Relaxed structures: R-3m Ba2PCl(10-14) on Pnma TlF3(010)

2 cells of Ba2PCl(10-14) on 3 of TlF3(010), with [1-210] along [001]; the film is strained by +1.1% and −2.2% in the plane and +0.3% along its normal. The learned potential PET-MAD placed the film on the substrate, for up to three pairs of terminations. DFT then relaxed up to 6 Å on each side of the interface, with the rest of the substrate held and the rest of the film rigid, and the same atoms of each slab alone.

The interface (28 Ba, 14 Cl, 108 F, 14 P and 36 Tl atoms), relaxed in r2SCAN+rVV10:
200
Lattice="4.6944 0 0 0 17.9364 0 0 0 56" pbc="T T F"
F 3.861 0.972 6.745
F 3.186 3.962 6.742
F 3.861 6.951 6.745
F 3.186 9.941 6.742
F 3.861 12.93 6.745
F 3.186 15.92 6.742
F 1.648 0.248 7.858
F 0.702 3.237 7.863
F 1.648 6.227 7.858
F 0.702 9.216 7.863
F 1.648 12.206 7.858
F 0.702 15.195 7.863
Tl 2.62 2.244 8.009
Tl 4.426 5.233 8.011
Tl 2.62 8.223 8.009
Tl 4.426 11.211 8.011
Tl 2.62 14.202 8.009
Tl 4.426 17.19 8.011
F 3.937 0.983 9.345
F 3.105 3.977 9.345
F 3.937 6.962 9.345
F 3.105 9.955 9.345
F 3.937 12.941 9.345
F 3.105 15.934 9.345
F 1.609 2.034 10.209
F 0.74 5.021 10.21
F 1.609 8.013 10.209
F 0.74 11 10.21
F 1.609 13.992 10.209
F 0.74 16.979 10.21
Tl 0.202 0.774 11.509
F 4.123 2.785 11.524
Tl 2.146 3.764 11.509
F 2.919 5.774 11.525
Tl 0.202 6.753 11.509
F 4.123 8.764 11.524
Tl 2.146 9.743 11.509
F 2.919 11.753 11.525
Tl 0.202 12.732 11.509
F 4.123 14.743 11.524
Tl 2.146 15.722 11.509
F 2.919 17.732 11.525
F 1.638 2.001 12.784
F 0.709 4.99 12.784
F 1.638 7.98 12.784
F 0.709 10.969 12.784
F 1.638 13.959 12.784
F 0.709 16.948 12.784
F 3.986 0.988 13.703
F 3.056 3.978 13.703
F 3.986 6.967 13.703
F 3.056 9.957 13.703
F 3.986 12.946 13.703
F 3.056 15.935 13.703
F 1.782 0.183 14.983
Tl 2.546 2.21 14.983
F 0.565 3.172 14.983
Tl 4.495 5.199 14.983
F 1.782 6.162 14.983
Tl 2.546 8.188 14.983
F 0.565 9.151 14.983
Tl 4.495 11.178 14.983
F 1.782 12.14 14.983
Tl 2.546 14.167 14.983
F 0.565 15.13 14.983
Tl 4.495 17.157 14.983
F 3.986 0.988 16.263
F 3.056 3.978 16.263
F 3.986 6.967 16.263
F 3.056 9.957 16.263
F 3.986 12.946 16.263
F 3.056 15.935 16.263
F 1.638 2.001 17.181
F 0.709 4.99 17.181
F 1.638 7.98 17.181
F 0.709 10.969 17.181
F 1.638 13.959 17.181
F 0.709 16.948 17.181
Tl 0.199 0.78 18.461
F 4.129 2.807 18.461
Tl 2.148 3.769 18.461
F 2.912 5.796 18.461
Tl 0.199 6.758 18.461
F 4.129 8.785 18.461
Tl 2.148 9.748 18.461
F 2.912 11.775 18.461
Tl 0.199 12.737 18.461
F 4.129 14.764 18.461
Tl 2.148 15.727 18.461
F 2.912 17.753 18.461
F 1.638 2.001 19.741
F 0.709 4.99 19.741
F 1.638 7.98 19.741
F 0.709 10.969 19.741
F 1.638 13.959 19.741
F 0.709 16.948 19.741
F 3.986 0.988 20.66
F 3.056 3.978 20.66
F 3.986 6.967 20.66
F 3.056 9.957 20.66
F 3.986 12.946 20.66
F 3.056 15.935 20.66
Tl 4.493 5.142 21.859
Tl 2.492 8.163 21.861
Tl 2.55 14.114 21.859
Tl 4.548 17.13 21.863
Tl 2.606 2.205 21.953
F 0.629 3.142 22.041
Tl 4.438 11.166 21.951
F 1.82 0.153 22.064
F 1.734 6.104 22.051
F 0.521 9.113 22.057
F 1.717 12.116 22.056
F 0.607 15.066 22.056
F 3.898 6.859 23.224
F 3.124 15.825 23.229
F 4.055 0.952 23.269
F 2.983 9.907 23.28
F 3.222 4.003 23.395
F 3.828 12.964 23.397
F 1.77 2.052 24.211
F 1.638 7.84 24.169
F 0.569 10.982 24.206
F 0.682 16.81 24.163
F 0.862 4.952 24.624
F 1.482 13.947 24.699
Tl 0.407 0.75 25.32
Tl 4.654 6.823 25.263
Tl 1.939 9.693 25.347
Tl 2.384 15.843 25.285
Tl 4.692 12.645 25.622
Tl 2.319 3.699 25.663
F 3.873 8.794 25.683
F 3.127 17.838 25.653
F 4.206 2.696 26.019
F 2.792 11.682 25.972
F 3.325 5.618 26.499
F 3.744 14.631 26.495
F 0.925 16.85 26.749
F 1.744 1.739 26.841
F 1.364 7.78 26.765
F 0.579 10.643 26.817
F 1.243 4.283 27.583
F 0.889 13.157 27.635
Ba 0.686 15.423 28.792
Ba 1.197 6.478 28.889
Ba 0.819 2.104 29.153
Ba 1.071 11.055 29.255
P 3.131 17.72 29.493
P 3.483 8.766 29.567
Cl 3.446 4.431 29.859
Cl 3.191 13.394 29.864
Ba 3.229 8.65 32.612
Ba 3.243 17.636 32.553
P 0.905 1.828 32.749
P 0.883 10.788 32.759
Ba 3.249 3.97 32.857
Cl 0.918 6.353 32.887
Ba 3.244 12.952 32.863
Cl 0.883 15.331 32.895
Ba 0.892 1.935 35.942
Ba 0.892 10.903 35.942
P 3.239 4.03 36.045
Cl 3.239 8.514 36.047
P 3.239 12.999 36.045
Cl 3.239 17.482 36.047
Ba 0.891 6.127 36.146
Ba 0.891 15.095 36.146
Ba 3.24 4.234 39.216
Ba 3.24 13.202 39.216
Cl 0.892 1.845 39.321
P 0.891 6.33 39.319
Cl 0.892 10.813 39.321
P 0.891 15.298 39.319
Ba 3.239 8.425 39.42
Ba 3.239 17.394 39.42
Ba 0.892 6.533 42.49
Ba 0.892 15.501 42.49
Cl 3.239 4.144 42.595
P 3.239 8.628 42.593
Cl 3.239 13.112 42.595
P 3.239 17.597 42.593
Ba 0.891 1.756 42.694
Ba 0.891 10.724 42.694
Ba 3.24 8.807 45.762
Ba 3.24 17.775 45.762
P 0.89 1.948 45.875
Cl 0.893 6.439 45.917
P 0.89 10.916 45.875
Cl 0.893 15.408 45.917
Ba 3.236 4.057 45.963
Ba 3.236 13.025 45.963
Ba 0.892 2.11 48.997
Ba 0.892 11.078 48.997
P 3.237 4.261 49.059
Cl 3.245 8.652 49.083
P 3.237 13.229 49.059
Cl 3.245 17.62 49.083
Ba 0.892 6.237 49.189
Ba 0.892 15.205 49.189

The strained slab of R-3m Ba2PCl(10-14) alone (28 Ba, 14 Cl and 14 P atoms), relaxed in r2SCAN+rVV10:
56
Lattice="4.6944 0 0 0 17.9364 0 0 0 33.6" pbc="T T F"
Cl 3.247 4.06 7.044
Ba 0.901 6.443 6.954
Cl 3.248 13.028 7.045
Ba 0.9 15.412 6.954
Ba 0.9 1.616 7.118
P 3.248 8.43 7.079
Ba 0.901 10.584 7.118
P 3.247 17.399 7.079
Cl 0.901 6.277 10.209
Ba 3.248 8.65 10.183
Cl 0.9 15.245 10.209
Ba 3.247 17.619 10.183
P 0.9 1.807 10.257
Ba 3.248 3.92 10.349
P 0.901 10.775 10.258
Ba 3.248 12.888 10.349
Ba 0.901 1.983 13.428
Ba 0.901 10.952 13.428
P 3.248 4.079 13.531
Cl 3.248 8.563 13.533
P 3.248 13.047 13.531
Cl 3.248 17.531 13.533
Ba 0.9 6.175 13.632
Ba 0.9 15.143 13.632
Ba 3.248 4.282 16.702
Ba 3.248 13.251 16.702
Cl 0.901 1.893 16.807
P 0.9 6.378 16.805
Cl 0.901 10.861 16.807
P 0.9 15.346 16.805
Ba 3.248 8.474 16.906
Ba 3.248 17.442 16.906
Ba 0.901 6.581 19.976
Ba 0.901 15.549 19.976
Cl 3.248 4.192 20.081
P 3.248 8.677 20.079
Cl 3.248 13.16 20.081
P 3.248 17.645 20.079
Ba 0.9 1.805 20.18
Ba 0.9 10.773 20.18
Ba 3.249 8.855 23.248
Ba 3.249 17.824 23.248
P 0.899 1.996 23.361
Ba 3.245 4.105 23.45
Cl 0.902 6.488 23.403
P 0.899 10.964 23.361
Ba 3.245 13.073 23.45
Cl 0.902 15.456 23.403
Ba 0.901 2.158 26.483
P 3.246 4.309 26.546
Ba 0.901 11.126 26.483
P 3.246 13.277 26.546
Cl 3.254 8.701 26.569
Cl 3.254 17.669 26.569
Ba 0.901 6.285 26.675
Ba 0.901 15.254 26.675
